Relaxed crystal structures

SiAs2Se7 (P63mc), relaxed in r2SCAN+rVV10:
{"group": "P6_3mc", "cell": {"a": 6.82, "c": 13.095}, "sites": [["Si", "2a", 0, 0, 0], ["As", "2b", "1/3", "2/3", 0.0456], ["As", "2b", "1/3", "2/3", 0.5621], ["Se", "2a", 0, 0, 0.1711], ["Se", "6c", 0.1696, 0.8304, 0.9195], ["Se", "6c", 0.498, 0.502, 0.6694]]}

SiAs2Se7 (P2/c), relaxed in r2SCAN+rVV10:
{"group": "P2/n", "cell": {"a": 9.432, "b": 6.451, "c": 10.536, "beta": 91.51}, "sites": [["Si", "2e", 0.25, 0.14, 0.25], ["As", "4g", 0.6152, 1.1484, 0.3773], ["Se", "4g", 0.3971, 0.3428, 0.3744], ["Se", "4g", 0.3755, 0.9634, 0.1055], ["Se", "4g", 0.5527, 0.8503, 0.2497], ["Se", "2f", 0.75, 0.3844, 0.25]]}

SiAs2Se7 (P-1), relaxed in r2SCAN+rVV10:
{"group": "P-1", "cell": {"a": 12.147, "b": 8.665, "c": 21.982, "alpha": 79.15, "beta": 95.69, "gamma": 90.11}, "sites": [["Si", "2i", 0.9609, 0.1185, 0.0333], ["Si", "2i", 0.2107, 0.35, 0.0336], ["Si", "2i", 0.4614, 0.1173, 0.0335], ["Si", "2i", 0.7101, 0.3496, 0.0342], ["As", "2i", 0.2176, 0.4596, 0.2379], ["As", "2i", 0.2202, -0.0338, 0.2396], ["As", "2i", 0.4526, 0.1798, 0.3038], ["As", "2i", 0.4494, 0.6816, 0.2998], ["As", "2i", 0.7319, 0.1796, 0.3061], ["As", "2i", 0.7295, 0.6806, 0.301], ["As", "2i", 0.9391, 0.46, 0.2385], ["As", "2i", 0.9395, -0.034, 0.2404], ["Se", "2i", 0.7902, 0.1073, 0.0683], ["Se", "2i", 0.0422, 0.3206, 0.0729], ["Se", "2i", 0.2891, 0.1078, 0.0679], ["Se", "2i", 0.5416, 0.3209, 0.0724], ["Se", "2i", 0.0266, 0.8663, 0.0709], ["Se", "2i", 0.28, 0.5658, 0.0701], ["Se", "2i", 0.5278, 0.8659, 0.0707], ["Se", "2i", 0.7801, 0.565, 0.0707], ["Se", "2i", 0.3572, 0.2997, 0.2057], ["Se", "2i", 0.3529, 0.8042, 0.2026], ["Se", "2i", 0.3182, -0.0147, 0.3383], ["Se", "2i", 0.3125, 0.4883, 0.3352], ["Se", "2i", 0.0879, 0.277, 0.2901], ["Se", "2i", 0.0884, 0.7789, 0.2878], ["Se", "2i", 0.8786, 0.4884, 0.3364], ["Se", "2i", 0.8801, -0.0155, 0.3401], ["Se", "2i", 0.7917, 0.2945, 0.2071], ["Se", "2i", 0.791, 0.8068, 0.2041], ["Se", "2i", 0.5841, 0.0413, 0.2556], ["Se", "2i", 0.5806, 0.5481, 0.2478], ["Se", "2i", 0.8819, 0.4354, 0.552], ["Se", "2i", 0.8036, 0.6271, 0.4705], ["Se", "2i", 0.6123, 0.5851, 0.4657], ["Se", "2i", 0.5872, 0.3863, 0.4077], ["Se", "2i", 0.568, 0.1564, 0.4822], ["Se", "2i", 0.7123, 0.9867, 0.4727], ["Se", "2i", 0.862, 1.0175, 0.5459], ["Se", "2i", 0.9511, 0.2421, 0.5015]]}

SiAs2Se7 (P1), relaxed in r2SCAN+rVV10:
{"group": "P1", "cell": {"a": 12.164, "b": 8.598, "c": 21.836, "alpha": 91.31, "beta": 92.05, "gamma": 90.47}, "sites": [["Si", "1a", 0.958, 0.134, 0.033], ["Si", "1a", 0.2071, 0.365, 0.0327], ["Si", "1a", 0.4578, 0.1332, 0.0304], ["Si", "1a", 0.7067, 0.3649, 0.0287], ["Si", "1a", 0.0452, 0.8625, 0.9672], ["Si", "1a", 0.795, 0.631, 0.9631], ["Si", "1a", 0.5436, 0.8608, 0.9647], ["Si", "1a", 0.294, 0.6308, 0.9667], ["As", "1a", 0.1992, 0.0879, 0.2355], ["As", "1a", 0.199, 0.5863, 0.2378], ["As", "1a", 0.4262, 0.3356, 0.2998], ["As", "1a", 0.4263, 0.8376, 0.2968], ["As", "1a", 0.7012, 0.3391, 0.2953], ["As", "1a", 0.7014, 0.8391, 0.2929], ["As", "1a", 0.9164, 0.0856, 0.2293], ["As", "1a", 0.9186, 0.5842, 0.2307], ["As", "1a", 0.6892, 0.2062, 0.5173], ["As", "1a", 0.6877, 0.7141, 0.5196], ["As", "1a", 0.4602, 0.457, 0.4647], ["As", "1a", 0.4573, 0.9599, 0.4606], ["As", "1a", 0.1878, 0.4558, 0.4698], ["As", "1a", 0.186, 0.9569, 0.4681], ["As", "1a", 0.968, 0.2112, 0.5262], ["As", "1a", 0.9672, 0.715, 0.5268], ["Se", "1a", 0.7812, 0.1403, 0.0638], ["Se", "1a", 0.2831, 0.1403, 0.0661], ["Se", "1a", 0.0358, 0.3575, 0.0731], ["Se", "1a", 0.5347, 0.3595, 0.0674], ["Se", "1a", 0.0188, 0.9, 0.0699], ["Se", "1a", 0.5211, 0.901, 0.067], ["Se", "1a", 0.2737, 0.6008, 0.0694], ["Se", "1a", 0.7732, 0.6008, 0.0654], ["Se", "1a", 0.2208, 0.857, 0.9334], ["Se", "1a", 0.7188, 0.8556, 0.9292], ["Se", "1a", 0.9688, 0.6385, 0.9267], ["Se", "1a", 0.4652, 0.6346, 0.9279], ["Se", "1a", 0.984, 0.0956, 0.9307], ["Se", "1a", 0.4816, 0.0936, 0.9277], ["Se", "1a", 0.7288, 0.3952, 0.9259], ["Se", "1a", 0.225, 0.3962, 0.9298], ["Se", "1a", 0.3403, 0.4087, 0.2045], ["Se", "1a", 0.3384, 0.9069, 0.2013], ["Se", "1a", 0.283, 0.1613, 0.3337], ["Se", "1a", 0.2839, 0.667, 0.3346], ["Se", "1a", 0.0592, 0.425, 0.2831], ["Se", "1a", 0.0587, 0.9266, 0.2805], ["Se", "1a", 0.8445, 0.1614, 0.3263], ["Se", "1a", 0.845, 0.6644, 0.3266], ["Se", "1a", 0.7733, 0.4034, 0.1981], ["Se", "1a", 0.7716, 0.9045, 0.1954], ["Se", "1a", 0.5571, 0.1743, 0.2458], ["Se", "1a", 0.5571, 0.6722, 0.2443], ["Se", "1a", 0.5553, 0.3856, 0.5579], ["Se", "1a", 0.5495, 0.8955, 0.5548], ["Se", "1a", 0.5969, 0.1346, 0.4212], ["Se", "1a", 0.5982, 0.6317, 0.4245], ["Se", "1a", 0.8284, 0.3718, 0.4735], ["Se", "1a", 0.8275, 0.8668, 0.4691], ["Se", "1a", 0.0483, 0.1368, 0.4316], ["Se", "1a", 0.0477, 0.6333, 0.4331], ["Se", "1a", 0.1091, 0.3942, 0.5657], ["Se", "1a", 0.1091, 0.8975, 0.5647], ["Se", "1a", 0.3301, 0.1222, 0.5169], ["Se", "1a", 0.3314, 0.6223, 0.5185], ["Se", "1a", 0.0829, 0.8688, 0.7918], ["Se", "1a", 0.0165, 0.7256, 0.7059], ["Se", "1a", 0.8283, 0.7727, 0.6962], ["Se", "1a", 0.8154, 0.967, 0.6239], ["Se", "1a", 0.7697, 0.1898, 0.6821], ["Se", "1a", 0.9288, 0.3451, 0.6864], ["Se", "1a", 0.0261, 0.297, 0.7783], ["Se", "1a", 0.1545, 0.1045, 0.7566], ["Se", "1a", 0.3266, 0.7841, 0.6846], ["Se", "1a", 0.403, 0.9059, 0.773], ["Se", "1a", 0.5937, 0.8906, 0.7643], ["Se", "1a", 0.6447, 0.6486, 0.8038], ["Se", "1a", 0.6326, 0.4781, 0.7184], ["Se", "1a", 0.4966, 0.2933, 0.7404], ["Se", "1a", 0.3458, 0.3502, 0.6752], ["Se", "1a", 0.254, 0.5523, 0.7238]]}

SiAs2Se7 (P1), relaxed in r2SCAN+rVV10:
{"group": "P1", "cell": {"a": 12.045, "b": 8.636, "c": 22.407, "alpha": 89.96, "beta": 94.47, "gamma": 90.19}, "sites": [["Si", "1a", 0.958, 0.134, 0.031], ["Si", "1a", 0.2079, 0.3659, 0.0347], ["Si", "1a", 0.4596, 0.1327, 0.0341], ["Si", "1a", 0.7059, 0.3679, 0.0278], ["Si", "1a", 0.0403, 0.8666, 0.9668], ["Si", "1a", 0.7894, 0.6353, 0.9624], ["Si", "1a", 0.5419, 0.8654, 0.9689], ["Si", "1a", 0.2902, 0.6338, 0.9697], ["As", "1a", 0.2202, 0.0793, 0.2314], ["As", "1a", 0.2202, 0.5775, 0.2335], ["As", "1a", 0.4524, 0.3218, 0.2943], ["As", "1a", 0.4523, 0.8241, 0.2915], ["As", "1a", 0.727, 0.3271, 0.2889], ["As", "1a", 0.7266, 0.8274, 0.2867], ["As", "1a", 0.9374, 0.0762, 0.2244], ["As", "1a", 0.9395, 0.5753, 0.2261], ["As", "1a", 0.7339, 0.1757, 0.5086], ["As", "1a", 0.7342, 0.6751, 0.5081], ["As", "1a", 0.5005, 0.4331, 0.4524], ["As", "1a", 0.5008, 0.9328, 0.4523], ["As", "1a", 0.2286, 0.4284, 0.4596], ["As", "1a", 0.2288, 0.9292, 0.4587], ["As", "1a", 1.0137, 0.183, 0.517], ["As", "1a", 1.0139, 0.6835, 0.5174], ["Se", "1a", 0.7824, 0.1404, 0.0613], ["Se", "1a", 0.2856, 0.1388, 0.0681], ["Se", "1a", 0.0363, 0.354, 0.0716], ["Se", "1a", 0.5373, 0.3588, 0.068], ["Se", "1a", 0.021, 0.898, 0.0669], ["Se", "1a", 0.5297, 0.9003, 0.0692], ["Se", "1a", 0.2735, 0.6013, 0.0699], ["Se", "1a", 0.7752, 0.6016, 0.0626], ["Se", "1a", 0.2148, 0.8603, 0.9341], ["Se", "1a", 0.71, 0.8599, 0.928], ["Se", "1a", 0.962, 0.6457, 0.9271], ["Se", "1a", 0.4647, 0.6369, 0.9371], ["Se", "1a", 0.9788, 0.103, 0.9313], ["Se", "1a", 0.4731, 0.0981, 0.9337], ["Se", "1a", 0.7193, 0.4022, 0.9272], ["Se", "1a", 0.2215, 0.401, 0.9345], ["Se", "1a", 0.3599, 0.4017, 0.2011], ["Se", "1a", 0.3576, 0.8999, 0.1982], ["Se", "1a", 0.3112, 0.1465, 0.3275], ["Se", "1a", 0.3121, 0.652, 0.3282], ["Se", "1a", 0.0843, 0.4126, 0.2776], ["Se", "1a", 0.0837, 0.9144, 0.2752], ["Se", "1a", 0.8738, 0.1475, 0.3192], ["Se", "1a", 0.8736, 0.6505, 0.3197], ["Se", "1a", 0.7913, 0.3975, 0.1938], ["Se", "1a", 0.7894, 0.8982, 0.1913], ["Se", "1a", 0.5796, 0.1637, 0.2412], ["Se", "1a", 0.5793, 0.6622, 0.2395], ["Se", "1a", 0.5991, 0.3551, 0.5447], ["Se", "1a", 0.5991, 0.8538, 0.5447], ["Se", "1a", 0.6367, 0.108, 0.4138], ["Se", "1a", 0.6361, 0.6084, 0.4135], ["Se", "1a", 0.8691, 0.3435, 0.4646], ["Se", "1a", 0.8695, 0.8437, 0.4646], ["Se", "1a", 0.0843, 0.1092, 0.4244], ["Se", "1a", 0.0838, 0.6077, 0.4248], ["Se", "1a", 0.1598, 0.3606, 0.5539], ["Se", "1a", 0.161, 0.8605, 0.5532], ["Se", "1a", 0.376, 0.0928, 0.506], ["Se", "1a", 0.3758, 0.5928, 0.5064], ["Se", "1a", 0.6015, 0.0411, 0.6858], ["Se", "1a", 0.6016, 0.5372, 0.6924], ["Se", "1a", 0.7574, 0.1754, 0.6601], ["Se", "1a", 0.7542, 0.6635, 0.6585], ["Se", "1a", 0.9049, -0.0167, 0.6777], ["Se", "1a", 0.9108, 0.4886, 0.6775], ["Se", "1a", 0.0621, 0.1344, 0.6685], ["Se", "1a", 0.0595, 0.6593, 0.6733], ["Se", "1a", 0.1148, 0.2479, 0.7637], ["Se", "1a", 0.1156, 0.7371, 0.7731], ["Se", "1a", 0.2716, 0.127, 0.8071], ["Se", "1a", 0.2785, 0.6051, 0.7981], ["Se", "1a", 0.4256, 0.2883, 0.7807], ["Se", "1a", 0.4191, 0.7973, 0.7777], ["Se", "1a", 0.5752, 0.1176, 0.7859], ["Se", "1a", 0.5754, 0.6409, 0.7889]]}

SiAs2Se7 (P1), relaxed in r2SCAN+rVV10:
{"group": "P1", "cell": {"a": 5.142, "b": 10.085, "c": 5.633, "alpha": 94.73, "beta": 87.9, "gamma": 91.19}, "sites": [["Si", "1a", 0, 0, 0], ["As", "1a", 0.4716, 0.259, -0.0362], ["As", "1a", 0.568, 0.7536, 0.8901], ["Se", "1a", 0.2456, 0.1316, 0.2551], ["Se", "1a", 0.7237, 0.8839, 0.2346], ["Se", "1a", 0.7996, 0.1262, 0.7432], ["Se", "1a", 0.2191, 0.8683, 0.7094], ["Se", "1a", 0.7499, 0.3746, 0.2484], ["Se", "1a", 0.2419, 0.6152, 0.0751], ["Se", "1a", 0.4245, 0.527, 0.3977]]}

SiAs2Se7 (P21/c), relaxed in r2SCAN+rVV10:
{"group": "P2_1/c", "cell": {"a": 15.119, "b": 6.609, "c": 11.443, "beta": 106.57}, "sites": [["Si", "4e", 0.2241, 0.1717, 0.3592], ["As", "4e", 0.0787, 0.2358, 0.041], ["As", "4e", 0.4062, 0.1469, 0.7609], ["Se", "4e", 0.0246, 0.0756, 0.688], ["Se", "4e", 0.1679, 0.0055, 0.8334], ["Se", "4e", 0.1815, 0.5007, 0.0095], ["Se", "4e", 0.1836, 0.4955, 0.676], ["Se", "4e", 0.3798, 0.199, 0.4406], ["Se", "4e", 0.3959, 0.6901, 0.3378], ["Se", "4e", 0.4262, 0.6463, 0.672]]}
